Relaxed point defects in Sc2Ni3Ge5 (Ibam)

Each is one defect in a periodic cell, named by the atoms that it adds and removes. Nearby atoms may have rearranged, and its site needn't be the most stable one. Unless it was free, the lattice is the bulk crystal's, which may come from another functional.

One Sc vacancy (Ge30Ni18Sc11), relaxed in r2SCAN:
59
Lattice="-9.5473 0 0 0 11.1678 0 4.7737 -5.5839 -8.6556" pbc="T T T"
Ge -0.072 -3.005 -7.235
Ge -4.725 -2.516 -7.225
Ni -4.789 0.016 -7.187
Ge -0.061 -0.018 -7.224
Ge -4.716 2.474 -7.244
Ge -0.011 3.078 -7.207
Ge -4.809 5.57 -7.193
Ni -0.001 5.567 -7.23
Sc 2.188 -1.552 -5.803
Ge -3.161 -1.063 -5.832
Ge 3.171 1.061 -5.778
Sc -2.197 1.55 -5.78
Ni 0.999 1.567 -5.771
Ni -3.761 4.012 -5.78
Sc 2.589 4.038 -5.777
Ge -1.594 4.561 -5.766
Ge 1.56 6.648 -5.805
Ni -5.809 7.173 -5.778
Sc -2.582 7.174 -5.804
Ni -0.978 -1.54 -5.674
Ge -4.761 2.486 -4.354
Ge -4.754 5.62 -4.366
Ge -4.781 -2.492 -4.33
Ni -4.767 -0.002 -4.343
Ge 0.019 0.036 -4.29
Ge -0.007 3.092 -4.325
Ni 0.006 5.582 -4.312
Ge 0.012 8.07 -4.301
Ni -5.752 4.044 -2.982
Ni 1.013 -1.572 -2.875
Sc -2.185 -1.546 -2.879
Ge -6.368 -1.022 -2.889
Ge -3.214 1.064 -2.85
Sc -7.356 1.591 -2.852
Ni -1.035 1.589 -2.877
Sc -2.586 4.031 -2.853
Ge -1.603 6.645 -2.877
Sc -6.971 7.134 -2.876
Ni -3.774 7.151 -2.885
Ge -7.935 4.521 -2.823
Ge -0.036 -0.014 -1.463
Ni -0.015 5.6 -1.469
Ni -4.774 -0.017 -1.425
Ge -4.845 2.579 -1.421
Ge 0.049 3.068 -1.431
Ge -4.835 5.566 -1.432
Ge 0.058 8.058 -1.412
Ge -4.785 8.662 -1.448
Ge -6.366 1.071 0
Ni -8.567 1.49 0
Sc -2.21 1.59 0
Ni -3.722 4.045 0
Ge -1.552 4.536 0
Ge -7.884 6.375 0
Sc -2.598 7.119 0
Ni -5.801 7.172 0
Sc -7.348 9.629 0
Ni -1.007 9.577 0
Ge -3.174 10.121 0

One Ni vacancy (Ge30Ni17Sc12), relaxed in r2SCAN:
59
Lattice="-9.5473 0 0 0 11.1678 0 4.7737 -5.5839 -8.6556" pbc="T T T"
Ge -4.709 -2.567 -7.349
Ge -4.636 5.614 -7.268
Ni -0.112 5.609 -7.282
Ge -0.086 -3.123 -7.239
Ni -4.809 0.018 -7.222
Ge 0 0.004 -7.207
Ge -4.792 2.536 -7.204
Ge 0.001 3.086 -7.213
Ni -5.754 7.144 -5.884
Ni -1.02 -1.56 -5.775
Sc 2.183 -1.554 -5.804
Ge -3.202 -1.045 -5.801
Ge -6.363 1.06 -5.751
Ni 0.999 1.57 -5.754
Ge 1.591 6.604 -5.844
Sc -2.576 7.121 -5.786
Sc -2.184 1.55 -5.744
Ni -3.752 4.01 -5.748
Sc 2.595 4.017 -5.728
Ge -1.569 4.523 -5.729
Ge -4.783 -2.519 -4.375
Ge 0.032 8.087 -4.365
Ni -4.739 0.017 -4.331
Ge -0.03 0.004 -4.308
Ge -4.742 2.503 -4.291
Ge -0.009 3.065 -4.281
Ge -4.803 5.588 -4.348
Ni 0.035 5.601 -4.325
Sc -2.178 -1.567 -2.927
Ni 1.022 -1.574 -2.908
Ge -6.343 -1.06 -2.926
Sc -7.35 1.537 -2.87
Ni -5.794 4.024 -2.881
Sc -2.59 4.03 -2.852
Ge 1.572 4.539 -2.855
Ge -1.59 6.644 -2.904
Sc -6.958 7.133 -2.912
Ni -3.775 7.154 -2.902
Ge -3.182 1.02 -2.812
Ni -0.981 1.56 -2.772
Ge -0.018 8.12 -1.452
Ni -4.885 0.025 -1.373
Ge 0.137 0.03 -1.387
Ge -4.86 2.461 -1.416
Ge -4.773 5.588 -1.449
Ni -0.035 5.602 -1.433
Ge -4.773 8.67 -1.442
Ge 0.065 3.017 -1.306
Ge -6.77 1.112 0
Sc -2.29 1.549 0
Sc -7.054 4.01 0
Ni -3.814 3.991 0
Ge -1.633 4.54 0
Ge -7.982 6.646 0
Ni -5.789 7.144 0
Sc -2.591 7.184 0
Sc -7.322 9.589 0
Ni -1.002 9.662 0
Ge -3.208 10.139 0

One Ge vacancy (Ge29Ni18Sc12), relaxed in r2SCAN:
59
Lattice="-9.5473 0 0 0 11.1678 0 4.7737 -5.5839 -8.6556" pbc="T T T"
Ge -1.517 -4.602 -8.602
Sc -2.211 -1.583 -8.639
Ni 1.042 -1.553 -8.64
Sc 2.227 1.469 -8.642
Ni 3.81 4.142 -8.559
Ge 3.289 -1.215 -8.362
Ge 0.076 -3.099 -7.163
Ge -0.017 -0.013 -7.204
Ni -4.75 0.152 -7.175
Ge -4.747 2.572 -7.202
Ge -0.004 3.089 -7.194
Ni -4.832 -2.701 -7.052
Ni 0.123 5.599 -7.119
Ge -4.951 5.95 -7.059
Ge -3.277 -1.198 -5.921
Sc -2.236 1.521 -5.765
Sc 2.535 4.026 -5.765
Ni -3.828 4.186 -5.817
Ge -1.594 4.549 -5.764
Ge 1.964 6.714 -5.755
Sc -2.502 7.143 -5.792
Ni -1.018 -1.579 -5.744
Sc 2.222 -1.53 -5.706
Ge -6.361 1.104 -5.737
Ni 0.987 1.561 -5.748
Ge -4.919 -2.671 -4.64
Ni -4.725 0.046 -4.379
Ni 0.062 5.61 -4.361
Ge -0.027 0.003 -4.298
Ge -4.752 2.6 -4.327
Ge -0.023 3.095 -4.303
Ge -4.944 5.602 -4.339
Ge 0.043 8.039 -4.341
Sc -2.245 -1.549 -2.977
Ge -6.297 -1.078 -2.97
Ni -3.822 7.157 -3.03
Ni 1.046 -1.591 -2.913
Ge -3.178 1.077 -2.905
Sc -7.362 1.538 -2.854
Ge -1.609 6.628 -2.896
Sc -6.989 7.112 -2.865
Ni -0.989 1.591 -2.824
Ni -5.83 4.018 -2.825
Ge 1.518 4.526 -2.795
Sc -2.554 4.031 -2.749
Ni -4.755 -0.009 -1.478
Ge 0.04 -0.035 -1.466
Ge -4.736 8.641 -1.491
Ge -4.781 2.506 -1.408
Ge -4.725 5.594 -1.443
Ge -0.054 8.15 -1.422
Ge 0 3.06 -1.26
Ni -0.085 5.596 -1.346
Sc -7.342 9.594 -0.056
Ni -8.456 1.453 -0.036
Sc -2.228 1.536 -0.018
Ge -7.951 6.651 -0.015
Ni -5.761 7.161 -0.006
Ge -3.178 10.092 -0.017
